Relaxed structures: Cmcm InPO4(011) on I-42m Ag2ZnSnS4(001)

1 cell of InPO4(011) on 2 of Ag2ZnSnS4(001), with [100] along [100]; the film is strained by +4.4% and +2.3% in the plane and −2.2% along its normal. The learned potential PET-MAD placed the film on the substrate, for up to three pairs of terminations. DFT then relaxed up to 6 Å on each side of the interface, with the rest of the substrate held and the rest of the film rigid, and the same atoms of each slab alone.

The interface (16 Ag, 14 In, 56 O, 14 P, 32 S, 8 Sn and 8 Zn atoms), relaxed in r2SCAN+rVV10:
148
Lattice="5.4507 0 0 0 10.9014 0 0 0 56" pbc="T T F"
Ag 2.716 0.005 7.21
Ag 2.716 5.455 7.21
S 1.13 1.625 7.622
S 4.308 3.839 7.617
S 1.13 7.076 7.622
S 4.308 9.29 7.617
Zn 2.724 2.728 9.008
Zn 2.724 8.179 9.008
Sn 5.448 0.004 9.067
Sn 5.448 5.455 9.067
S 4.025 1.396 10.457
S 1.421 4.066 10.456
S 4.025 6.847 10.457
S 1.421 9.516 10.456
Ag 2.725 0 12.098
Ag 0 2.725 12.098
Ag 2.725 5.451 12.098
Ag 0 8.176 12.098
S 1.328 1.328 13.737
S 4.122 4.122 13.737
S 1.328 6.779 13.737
S 4.122 9.573 13.737
Zn 0 0 15.136
Sn 2.725 2.725 15.136
Zn 0 5.451 15.136
Sn 2.725 8.176 15.136
S 4.122 1.328 16.535
S 1.328 4.122 16.535
S 4.122 6.779 16.535
S 1.328 9.573 16.535
Ag 2.725 0 18.174
Ag 0 2.725 18.174
Ag 2.725 5.451 18.174
Ag 0 8.176 18.174
S 1.397 1.397 19.813
S 4.054 4.054 19.813
S 1.397 6.848 19.813
S 4.054 9.504 19.813
Sn 0 0 21.212
Zn 2.725 2.725 21.212
Sn 0 5.451 21.212
Zn 2.725 8.176 21.212
S 4.054 1.397 22.611
S 1.397 4.054 22.611
S 4.054 6.848 22.611
S 1.397 9.504 22.611
Ag 2.725 0 24.25
Ag 0 2.725 24.25
Ag 2.725 5.451 24.25
Ag 0 8.176 24.25
S 4.124 4.088 25.838
S 1.271 1.267 25.909
S 1.377 6.874 25.893
S 4.128 9.578 25.934
Sn 2.713 2.677 27.245
Zn 5.444 5.47 27.178
Sn 2.726 8.25 27.38
Zn 5.415 10.891 27.403
S 1.523 4.33 28.473
S 3.986 6.589 28.714
S 3.881 1.154 28.779
S 1.306 9.589 28.821
Ag 5.25 2.954 29.511
Ag 0.261 7.512 29.994
O 3.299 4.502 31.151
O 2.047 7.529 31.151
O 1.969 2.365 31.275
O 0.743 4.533 31.289
P 2.043 3.868 31.755
In 4.68 5.825 32.013
In 2.142 0.622 32.302
P 2.115 8.019 32.574
O 2.164 9.565 32.711
O 3.469 7.45 33.169
O 2.136 3.99 33.275
O 0.892 7.485 33.364
O 0.687 1.365 33.702
O 3.586 1.39 33.673
O 4.823 4.726 33.793
O 4.846 10.117 33.802
P 4.85 0.657 34.26
In 4.853 8.186 34.736
In 2.103 2.794 34.862
P 4.825 4.906 35.29
O 4.831 0.899 35.758
O 4.816 6.347 35.763
O 0.655 4.183 35.88
O 3.552 4.174 35.887
O 0.826 9.103 36.193
O 3.397 9.086 36.182
O 2.111 1.407 36.342
O 2.1 6.929 36.361
P 2.109 8.385 36.772
In 2.109 5.021 37.31
In 4.832 10.472 37.311
P 2.109 1.659 37.848
O 2.112 3.12 38.26
O 2.108 8.644 38.272
O 0.824 0.958 38.419
O 3.394 0.958 38.423
O 0.671 5.931 38.723
O 3.551 5.935 38.721
O 4.837 3.771 38.886
O 4.835 9.147 38.872
P 4.834 5.232 39.295
In 4.835 1.869 39.833
In 2.107 7.319 39.834
P 4.835 9.408 40.371
O 4.833 5.492 40.795
O 4.837 10.869 40.783
O 0.668 8.707 40.946
O 3.55 8.707 40.942
O 0.825 2.783 41.244
O 3.397 2.779 41.246
O 2.111 0.618 41.409
O 2.11 5.995 41.395
P 2.109 2.08 41.818
In 4.832 4.167 42.356
In 2.109 9.618 42.356
P 2.109 6.256 42.894
O 2.108 2.34 43.318
O 2.11 7.715 43.3
O 0.816 5.565 43.493
O 3.402 5.565 43.494
O 0.661 10.47 43.736
O 3.56 10.473 43.732
O 4.835 2.818 43.883
O 4.834 8.305 44.012
P 4.834 9.78 44.353
In 2.11 0.916 44.792
In 4.836 6.448 45.025
P 4.835 3.052 45.378
O 4.83 10.091 45.83
O 0.66 2.328 45.939
O 3.559 2.326 45.937
O 4.833 4.485 45.863
O 2.109 10.615 46.386
O 0.798 7.218 46.58
O 3.426 7.22 46.587
O 2.113 5.077 46.95
In 2.111 3.085 47.281
P 2.108 6.621 47.311
In 4.826 8.882 47.508
P 2.103 10.713 47.922
O 2.107 1.336 48.358
O 0.836 10.034 48.456
O 3.362 10.024 48.46
O 2.105 6.946 48.743

The strained slab of Cmcm InPO4(011) alone (14 In, 56 O and 14 P atoms), relaxed in r2SCAN+rVV10:
84
Lattice="5.4507 0 0 0 10.9014 0 0 0 32" pbc="T T F"
O 2.115 7.698 7.117
O 0.854 4.628 7.382
O 3.378 4.631 7.384
O 2.118 2.422 7.496
P 2.116 3.947 7.922
In 4.843 5.774 8.322
P 2.114 8.034 8.546
In 2.116 0.663 8.55
O 2.112 9.578 8.901
O 0.802 7.437 9.275
O 3.425 7.437 9.276
O 2.114 4.062 9.46
O 0.661 1.421 9.897
O 3.569 1.423 9.897
O 4.839 4.574 10.004
O 4.838 10.162 9.976
P 4.84 0.693 10.461
In 4.839 8.201 10.81
In 2.114 2.839 11.032
P 4.839 4.879 11.48
O 4.839 6.351 11.836
O 4.84 0.92 11.958
O 0.662 4.181 12.1
O 3.566 4.181 12.1
O 0.823 9.082 12.345
O 3.403 9.082 12.346
O 2.115 1.427 12.507
O 2.114 6.924 12.537
P 2.113 8.384 12.942
In 2.113 5.02 13.479
In 4.836 10.471 13.48
P 2.113 1.659 14.018
O 2.115 3.119 14.43
O 2.111 8.643 14.441
O 0.828 0.957 14.589
O 3.397 0.958 14.593
O 0.675 5.931 14.893
O 3.555 5.934 14.891
O 4.839 9.146 15.042
O 4.84 3.77 15.056
P 4.838 5.232 15.465
In 4.838 1.868 16.002
In 2.111 7.319 16.003
P 4.838 9.407 16.54
O 4.837 5.491 16.964
O 4.841 10.868 16.953
O 0.672 8.707 17.116
O 3.554 8.706 17.112
O 0.829 2.782 17.414
O 3.4 2.778 17.416
O 2.115 0.617 17.579
O 2.114 5.994 17.565
P 2.113 2.079 17.988
In 4.836 4.166 18.526
In 2.113 9.617 18.525
P 2.113 6.255 19.063
O 2.111 2.339 19.487
O 2.113 7.715 19.47
O 0.82 5.564 19.662
O 3.406 5.564 19.664
O 0.665 10.47 19.906
O 3.564 10.472 19.902
O 4.839 2.818 20.052
O 4.837 8.304 20.182
P 4.838 9.779 20.523
In 2.114 0.915 20.962
In 4.84 6.447 21.195
P 4.839 3.051 21.548
O 4.837 4.484 22.032
O 4.834 10.09 21.999
O 0.664 2.327 22.109
O 3.563 2.325 22.107
O 2.112 10.614 22.555
O 0.802 7.217 22.749
O 3.429 7.22 22.757
O 2.117 5.077 23.12
In 2.115 3.084 23.451
P 2.112 6.62 23.48
In 4.83 8.882 23.677
P 2.107 10.712 24.092
O 2.111 1.335 24.528
O 0.84 10.033 24.625
O 3.366 10.023 24.63
O 2.109 6.945 24.913
